Relaxed structures from a DFT study of the reaction O-H* + SiH2I2 → O-SiHI2* + H2 (first ligand exchange) on α-cristobalite SiO2(101) with 4.9 single silanols per nm²

They can include metastable forms, forms that only their symmetry keeps from distorting, and reference structures, such as a clean host or a free molecule. Many lattices were held, and may come from another functional. Learned potentials proposed many of the starting structures, and made any amorphous part.

A slab (16 H, 2 I, 64 O and 33 Si atoms), relaxed in r2SCAN+rVV10 with the first 40 atoms held:
115
Lattice="12.8567 0 0 -2.0524 12.6918 0 0 0 27.5" pbc="T T F"
H 7.08 2.814 6
H 3.353 5.987 6
H -0.375 9.16 6
H 8.755 12.333 6
H 1.73 0.184 6.474
H 10.859 3.357 6.474
H 7.132 6.53 6.474
H 3.405 9.703 6.474
O 5.86 1.102 7.332
O 2.133 4.275 7.332
O 11.262 7.448 7.332
O 7.535 10.621 7.332
Si 6.589 2.542 7.355
Si 2.862 5.715 7.355
Si -0.866 8.888 7.355
Si 8.264 12.061 7.355
Si 2.254 0.295 7.843
O 9.267 0.518 7.773
Si 11.383 3.467 7.843
O 5.539 3.691 7.773
Si 7.656 6.64 7.843
O 1.812 6.864 7.773
Si 3.929 9.813 7.843
O 10.941 10.037 7.773
O 0 2.816 7.898
O 9.129 5.989 7.898
O 5.402 9.162 7.898
O 1.675 12.335 7.898
Si 5.232 0.017 8.345
O 2.383 1.84 8.29
Si 1.505 3.19 8.345
O 11.512 5.013 8.29
Si 10.634 6.363 8.345
O 7.785 8.186 8.29
Si 6.907 9.536 8.345
O 4.058 11.358 8.29
O 7.806 2.577 8.414
O 4.078 5.75 8.414
O 0.351 8.923 8.414
O 9.481 12.096 8.414
Si 10.777 11.239 8.846
Si 9.108 1.719 8.853
O 10.408 2.676 8.865
Si 5.377 4.893 8.854
O 6.681 5.847 8.866
Si 1.65 8.064 8.851
O 2.952 9.023 8.868
O -0.771 12.189 8.868
O 5.244 0.627 9.847
O 1.54 3.848 9.813
O 10.643 7.004 9.828
O 6.952 10.168 9.823
O 8.939 1.133 10.35
O 1.447 7.483 10.344
O 10.549 10.667 10.336
O 5.177 4.323 10.353
O 0.14 2.133 11.209
Si 4.636 0.404 11.324
Si 0.881 3.573 11.252
O 9.23 5.351 11.288
Si 10.008 6.77 11.294
O 5.48 8.527 11.259
Si 6.301 9.924 11.273
O 1.791 11.681 11.345
O -0.165 4.749 11.602
O 5.29 11.146 11.582
O 3.624 1.608 11.686
O 9 7.976 11.657
Si 11.081 10.854 11.85
Si 9.448 1.355 11.874
Si 5.696 4.526 11.877
Si 1.958 7.646 11.871
O -0.312 10.181 11.99
O 10.923 0.738 12.107
O 7.159 3.879 12.069
O 3.438 7.039 12.058
O 9.559 2.921 12.237
O -1.6 12.413 12.244
O 5.824 6.088 12.267
O 2.07 9.213 12.282
Si 1.206 10.567 12.35
O 5.816 0.409 12.433
Si 12.472 1.101 12.352
O 2.05 3.613 12.365
Si 8.691 4.278 12.383
O 11.2 6.778 12.388
Si 4.971 7.453 12.367
O 7.457 9.939 12.396
O 8.407 0.577 12.839
Si 3.372 2.783 12.777
Si -0.366 5.878 12.751
O 0.93 6.849 12.83
Si 8.79 9.111 12.805
O 10.062 10.11 12.848
Si 5.107 12.246 12.75
O 4.656 3.759 12.854
O -0.158 1.795 13.812
O 8.795 4.885 13.88
O 5.23 8.046 13.859
O 1.298 11.185 13.859
H 0.753 1.792 14.143
H 4.975 8.958 14.051
O 4.943 11.374 14.115
O 2.964 2.169 14.228
H 9.67 5.117 14.215
O -0.691 5.165 14.175
H -0.428 4.242 14.277
O 8.642 8.486 14.285
H 7.816 8.03 14.481
H 3.61 1.672 14.746
H 4.716 11.82 14.938
Si 1.258 10.897 15.442
I 2.191 8.733 15.995
H -0.111 11.013 15.969
I 2.58 12.664 16.56

A slab (16 H, 2 I, 64 O and 33 Si atoms), relaxed in r2SCAN+rVV10 with the first 40 atoms held:
115
Lattice="12.8567 0 0 -2.0524 12.6918 0 0 0 27.5" pbc="T T F"
H 7.08 2.814 6
H 3.353 5.987 6
H -0.375 9.16 6
H 8.755 12.333 6
H 1.73 0.184 6.474
H 10.859 3.357 6.474
H 7.132 6.53 6.474
H 3.405 9.703 6.474
O 5.86 1.102 7.332
O 2.133 4.275 7.332
O 11.262 7.448 7.332
O 7.535 10.621 7.332
Si 6.589 2.542 7.355
Si 2.862 5.715 7.355
Si -0.866 8.888 7.355
Si 8.264 12.061 7.355
Si 2.254 0.294 7.843
O 9.266 0.518 7.774
Si 11.383 3.467 7.843
O 5.539 3.691 7.774
Si 7.656 6.64 7.843
O 1.812 6.864 7.774
Si 3.929 9.813 7.843
O 10.942 10.037 7.774
O 0 2.816 7.898
O 9.129 5.989 7.898
O 5.402 9.162 7.898
O 1.675 12.335 7.898
Si 5.232 0.017 8.345
O 2.383 1.84 8.29
Si 1.505 3.19 8.345
O 11.512 5.013 8.29
Si 10.634 6.363 8.345
O 7.785 8.186 8.29
Si 6.907 9.536 8.345
O 4.058 11.358 8.29
O 7.806 2.577 8.414
O 4.078 5.75 8.414
O 0.351 8.923 8.414
O 9.48 12.096 8.414
Si 5.382 4.895 8.849
Si 10.775 11.238 8.85
Si 9.103 1.718 8.851
O 10.409 2.671 8.866
O 6.682 5.851 8.865
Si 1.652 8.066 8.855
O 2.954 9.022 8.868
O -0.773 12.189 8.87
O 5.252 0.641 9.837
O 1.536 3.797 9.841
O 10.672 7.009 9.822
O 6.935 10.188 9.819
O 8.882 1.14 10.34
O 5.208 4.322 10.349
O 10.535 10.66 10.339
O 1.464 7.492 10.356
O 9.265 5.295 11.22
O 5.484 8.503 11.204
Si 4.609 0.401 11.297
O 0.077 2.139 11.28
Si 0.885 3.543 11.294
Si 10.016 6.73 11.265
Si 6.268 9.92 11.258
O 1.74 11.688 11.253
O -0.121 4.764 11.622
O 8.97 7.908 11.614
O 5.243 11.112 11.615
O 3.61 1.618 11.652
Si 9.396 1.32 11.865
Si 5.711 4.543 11.873
Si 1.948 7.689 11.891
Si 11.039 10.826 11.866
O 10.862 0.668 12.032
O -0.343 10.184 12.012
O 7.179 3.923 12.116
O 3.427 7.09 12.123
O 9.55 2.88 12.261
O 5.822 6.109 12.253
O 2.046 9.258 12.278
Si 1.177 10.612 12.318
O -1.674 12.381 12.289
O 5.768 0.383 12.423
Si 12.39 1.066 12.37
O 2.041 3.551 12.427
Si 8.733 4.268 12.365
O 11.18 6.759 12.39
Si 4.973 7.477 12.357
O 7.433 9.918 12.38
O 8.352 0.561 12.833
Si 3.403 2.759 12.788
O 4.663 3.774 12.829
Si -0.36 5.895 12.758
O 0.911 6.893 12.844
Si 8.738 9.041 12.751
O 10.018 10.028 12.834
Si 5.05 12.225 12.783
O 12.556 1.755 13.835
O 8.958 4.96 13.825
O 5.182 8.184 13.813
O 1.321 11.318 13.771
H 9.864 4.92 14.166
O -0.718 5.184 14.18
H 6.089 8.185 14.153
O 8.374 8.335 14.173
O 4.863 11.523 14.229
O 3.191 2.113 14.263
H 8.737 7.456 14.336
H 4.837 10.558 14.263
H -0.287 4.344 14.376
H 0.167 1.239 14.505
H 3.988 1.921 14.766
Si 1.26 11.307 15.378
H 2.066 12.412 15.918
I -1.065 11.64 16.083
I 2.106 9.199 16.239

A slab (16 H, 2 I, 64 O and 33 Si atoms), relaxed in r2SCAN+rVV10 with the first 40 atoms held:
115
Lattice="12.8567 0 0 -2.0524 12.6918 0 0 0 27.5" pbc="T T F"
H 7.08 2.814 6
H 3.353 5.987 6
H -0.375 9.16 6
H 8.755 12.333 6
H 1.73 0.184 6.474
H 10.859 3.357 6.474
H 7.132 6.53 6.474
H 3.405 9.703 6.474
O 5.86 1.102 7.332
O 2.133 4.275 7.332
O 11.262 7.448 7.332
O 7.535 10.621 7.332
Si 6.589 2.542 7.355
Si 2.862 5.715 7.355
Si -0.866 8.888 7.355
Si 8.264 12.061 7.355
Si 2.254 0.295 7.843
O 9.267 0.518 7.773
Si 11.383 3.467 7.843
O 5.539 3.691 7.773
Si 7.656 6.64 7.843
O 1.812 6.864 7.773
Si 3.929 9.813 7.843
O 10.941 10.037 7.773
O 0 2.816 7.898
O 9.129 5.989 7.898
O 5.402 9.162 7.898
O 1.675 12.335 7.898
Si 5.232 0.017 8.345
O 2.383 1.84 8.29
Si 1.505 3.19 8.345
O 11.512 5.013 8.29
Si 10.634 6.363 8.345
O 7.785 8.186 8.29
Si 6.907 9.536 8.345
O 4.058 11.358 8.29
O 7.806 2.577 8.414
O 4.078 5.75 8.414
O 0.351 8.923 8.414
O 9.481 12.096 8.414
Si 9.109 1.722 8.849
O 10.409 2.678 8.864
Si 5.378 4.891 8.852
O 6.68 5.849 8.866
Si 1.65 8.066 8.855
O 2.954 9.021 8.867
Si 10.777 11.237 8.85
O -0.773 12.189 8.868
O 5.243 0.636 9.839
O 1.534 3.841 9.818
O 10.672 7.015 9.818
O 6.917 10.165 9.832
O 5.193 4.295 10.344
O 10.537 10.661 10.339
O 8.941 1.154 10.353
O 1.45 7.498 10.355
O 0.131 2.135 11.231
O 9.197 5.351 11.204
Si 4.594 0.403 11.298
Si 0.874 3.575 11.259
Si 9.992 6.762 11.252
O 5.464 8.535 11.295
Si 6.272 9.936 11.291
O 1.744 11.686 11.291
O 3.592 1.62 11.645
O -0.173 4.758 11.596
O 8.974 7.965 11.59
O 5.279 11.166 11.629
Si 9.443 1.392 11.875
Si 5.683 4.522 11.872
Si 1.93 7.678 11.893
Si 11.061 10.838 11.86
O -0.33 10.185 12.002
O 10.904 0.764 12.134
O 7.156 3.91 12.12
O 3.403 7.06 12.107
O 9.562 2.958 12.247
O 5.8 6.092 12.217
O 2.036 9.237 12.315
O -1.647 12.397 12.255
O 5.772 0.422 12.412
Si 12.462 1.102 12.373
O 2.039 3.627 12.378
Si 8.697 4.317 12.354
O 11.146 6.76 12.386
Si 4.941 7.451 12.39
O 7.446 9.954 12.402
Si 1.186 10.61 12.37
Si -0.396 5.886 12.741
Si 5.078 12.31 12.747
O 8.378 0.637 12.831
Si 3.355 2.771 12.765
O 4.641 3.749 12.842
O 0.882 6.873 12.832
Si 8.756 9.072 12.755
O 10.033 10.064 12.843
O -0.15 1.786 13.833
O 8.915 5.023 13.81
O 1.32 11.334 13.817
O 5.103 8.042 13.89
H 0.761 1.746 14.163
O 2.962 2.119 14.203
H 9.82 4.978 14.154
O -0.756 5.166 14.159
H 6.002 8.183 14.212
O 8.431 8.333 14.168
O 4.932 11.587 14.194
H -0.378 4.293 14.32
H 8.698 7.409 14.252
H 3.566 1.477 14.597
H 1.548 10.797 14.586
Si 4.725 11.769 15.777
I 5.898 1.312 16.244
H 5.994 11.614 16.503
I 3.197 10.049 16.605
